Relaxed surfaces of GeSiBe2N4 (P-4m2)

Miller indices refer to the conventional cell with roughly a = 2.9 Å, c = 8.1 Å. A slab's termination, or an adsorbate's site, needn't be the most stable one. Unless it was free, the lattice is the bulk crystal's, which may come from another functional.

A (114) slab (16 Be, 8 Ge, 32 N and 8 Si atoms), relaxed in r2SCAN:
64
Lattice="4.1361 0 0 0 11.6207 0 0 0 24.2149" pbc="T T F"
N 3.221 4.224 6.925
N 3.203 1.365 7.016
N 3.081 7.334 7.018
N 3.157 10.091 7.142
Be 3.985 2.753 7.156
Ge 3.959 5.849 7.155
Be 3.95 8.655 7.288
Si 3.94 11.567 7.311
Be 2.091 1.33 8.341
N 1.073 2.744 8.36
Ge 2.09 4.27 8.392
Be 2.067 7.226 8.442
N 1.095 11.494 8.445
N 1.085 5.808 8.494
N 1.031 8.64 8.514
Si 2.07 10.043 8.48
N 3.133 1.263 9.854
Ge 0.027 2.798 9.906
N 3.106 10.013 9.933
Be 0.007 11.455 9.938
N 3.114 4.318 9.965
Be 0.007 5.737 9.976
N 3.119 7.171 9.965
Si 0.01 8.592 9.963
N 1.054 11.41 11.316
Ge 2.09 1.319 11.367
N 1.058 2.846 11.433
Be 2.089 4.267 11.395
N 1.049 5.703 11.398
Si 2.086 7.125 11.383
N 1.054 8.548 11.374
Be 2.087 9.982 11.359
N 3.122 4.232 12.841
Si 0.018 5.656 12.832
N 3.117 7.077 12.817
Be 0.021 8.513 12.82
N 3.126 9.934 12.782
Ge 0.022 11.461 12.848
N 3.122 1.371 12.899
Be 0.019 2.798 12.856
Be 2.075 7.044 14.239
N 1.046 8.462 14.25
Be 2.075 1.325 14.277
N 1.038 2.767 14.282
Si 2.078 4.188 14.252
N 1.051 5.609 14.25
Ge 2.095 9.982 14.309
N 1.065 11.517 14.36
Si 0.002 2.737 15.735
N 3.099 4.141 15.701
N 3.153 6.972 15.721
N 3.163 1.287 15.77
Be 4.135 5.555 15.773
Ge 0.022 8.511 15.823
N 3.141 10.037 15.855
Be 0.023 11.451 15.874
Si 1.871 1.214 16.904
Be 1.882 4.126 16.927
N 1.089 2.689 17.073
Ge 1.891 6.932 17.059
Be 1.917 10.027 17.059
N 1.013 5.446 17.197
N 1.135 11.415 17.199
N 1.153 8.557 17.29

A (100) slab (8 Be, 4 Ge, 16 N and 4 Si atoms), relaxed in r2SCAN with the first 12 atoms held:
32
Lattice="2.9246 0 0 0 8.1617 0 0 0 25.5985" pbc="T T F"
Ge 0 0 11.337
N 1.462 1.124 11.337
Si 0 4.081 11.337
N 1.462 5.06 11.337
Be 1.462 2.104 12.799
N 0 3.102 12.799
Be 1.462 6.058 12.799
N 0 7.038 12.799
Ge 0 0 14.262
N 1.462 1.124 14.262
Si 0 4.081 14.262
N 1.462 5.06 14.262
Be 1.462 6.073 7.061
N 0 6.733 7.095
N 1.462 4.394 7.739
Ge 0 8.145 8.195
N 1.462 1.056 8.442
Si 0 3.861 8.359
Be 1.462 1.996 9.826
N 0 3.087 9.881
N 0 7.005 9.904
Be 1.462 6.256 10.144
Be 1.462 2.286 15.458
N 0 3.053 15.651
Be 1.462 5.977 15.777
N 0 7.022 15.752
N 1.462 4.993 17.132
Si 0 4.051 17.301
Ge 0 7.858 17.38
N 1.462 0.416 18.041
N 0 2.785 18.405
Be 1.462 2.131 18.535

A (001) slab (8 Be, 4 Ge, 16 N and 4 Si atoms), relaxed in r2SCAN with the first 16 atoms held:
32
Lattice="4.1361 0 0 0 4.1361 0 0 0 30.2233" pbc="T T F"
N 3.102 1.034 11.884
N 1.034 3.102 11.884
Ge 0 0 13.008
Ge 2.068 2.068 13.008
N 1.034 1.034 14.132
N 3.102 3.102 14.132
Be 2.068 0 15.112
Be 0 2.068 15.112
N 3.102 1.034 16.11
N 1.034 3.102 16.11
Si 0 0 17.089
Si 2.068 2.068 17.089
N 1.034 1.034 18.068
N 3.102 3.102 18.068
Be 2.068 0 19.066
Be 0 2.068 19.066
Be 2.068 0 7.385
N 3.068 1 7.95
N 1.068 3.136 7.95
Si 0 0 8.921
Si 2.068 2.068 8.921
N 1.019 1.049 9.907
N 3.117 3.087 9.907
Be 2.068 0 10.904
Be 0 2.068 10.906
N 3.09 1.022 20.044
N 1.046 3.114 20.044
Ge 0 0 21.174
Ge 2.068 2.068 21.174
N 1.007 1.061 22.298
N 3.129 3.075 22.298
Be 0 2.068 22.839

A (101) slab (8 Be, 4 Ge, 16 N and 4 Si atoms), relaxed in r2SCAN with the first 12 atoms held:
32
Lattice="2.9246 0 0 0 8.6698 0 0 0 24.5334" pbc="T T F"
Ge 0 6.697 10.37
N 1.462 7.755 10.749
Be 1.462 4.223 11.037
N 0 5.145 11.368
Si 0 1.868 11.747
N 1.462 2.79 12.077
Be 1.462 8.184 12.456
N 0 0.454 12.793
Ge 0 5.71 13.123
N 1.462 6.768 13.502
Be 1.462 3.236 13.79
N 0 4.159 14.121
Be 1.462 1.587 7.242
N 0 2.269 7.369
Ge 0 7.618 7.431
N 1.462 8.658 7.884
Be 1.462 5.205 8.575
N 0 6.067 8.561
Si 0 2.824 8.946
N 1.462 3.763 9.333
Be 1.462 0.502 9.732
N 0 1.415 10.053
Si 0 0.897 14.481
N 1.462 1.792 14.795
Be 1.462 7.14 15.234
N 0 8.136 15.511
Ge 0 4.718 15.988
N 1.462 5.772 16.215
Be 1.462 2.342 16.717
N 0 3.059 16.795
Si 0 0.104 17.094
N 1.462 0.632 17.673
